Relaxed structures: P-3m1 BaMg2Bi2(0001) on P63/mmc WSe2(0001)

4 cells of BaMg2Bi2(0001) on 9 of WSe2(0001), with [1-210] along [11-20]; the film is strained by +1.8% and +1.8% in the plane and −1.2% along its normal. The learned potential PET-MAD placed the film on the substrate, for up to three pairs of terminations. DFT then relaxed up to 6 Å on each side of the interface, with the rest of the substrate held and the rest of the film rigid, and the same atoms of each slab alone.

The strained slab of P-3m1 BaMg2Bi2(0001) alone (12 Ba, 24 Bi and 24 Mg atoms), relaxed in r2SCAN+rVV10:
60
Lattice="9.8979 0 0 -4.949 8.5719 0 0 0 35.84" pbc="T T F"
Mg -0.817 1.418 6.95
Mg 4.132 1.418 6.95
Mg -3.292 5.704 6.95
Mg 1.657 5.704 6.95
Bi 1.658 2.846 7.487
Bi 6.607 2.846 7.486
Bi -0.817 7.132 7.487
Bi 4.132 7.132 7.487
Ba -0.819 4.276 9.767
Ba 4.13 4.275 9.768
Ba -3.294 8.562 9.767
Ba 1.656 8.562 9.768
Bi -0.819 1.418 11.92
Bi 4.13 1.418 11.92
Bi -3.294 5.704 11.92
Bi 1.655 5.704 11.92
Mg 1.656 2.847 12.831
Mg 6.605 2.847 12.831
Mg -0.819 7.133 12.831
Mg 4.13 7.133 12.831
Mg -0.819 1.419 14.858
Mg 4.13 1.419 14.858
Mg -3.293 5.705 14.858
Mg 1.656 5.705 14.858
Bi 1.655 2.847 15.767
Bi 6.604 2.847 15.767
Bi -0.819 7.133 15.767
Bi 4.13 7.133 15.767
Ba -0.819 4.276 17.919
Ba 4.13 4.276 17.919
Ba -3.293 8.561 17.919
Ba 1.656 8.561 17.919
Bi -0.819 1.418 20.072
Bi 4.13 1.418 20.072
Bi -3.294 5.704 20.072
Bi 1.655 5.704 20.072
Mg 1.656 2.847 20.983
Mg 6.605 2.847 20.983
Mg -0.819 7.133 20.983
Mg 4.13 7.133 20.983
Mg -0.819 1.419 23.009
Mg 4.13 1.419 23.009
Mg -3.293 5.705 23.009
Mg 1.656 5.705 23.009
Bi 1.655 2.847 23.918
Bi 6.604 2.847 23.918
Bi -0.819 7.133 23.918
Bi 4.13 7.133 23.918
Ba -0.821 4.28 26.088
Ba 4.128 4.28 26.088
Ba -3.295 8.566 26.088
Ba 1.654 8.566 26.088
Bi 4.128 1.419 28.352
Bi 9.077 1.419 28.352
Bi 1.654 5.705 28.352
Bi 6.603 5.705 28.352
Mg 1.651 2.845 28.855
Mg 6.601 2.845 28.855
Mg -0.823 7.131 28.855
Mg 4.126 7.131 28.855
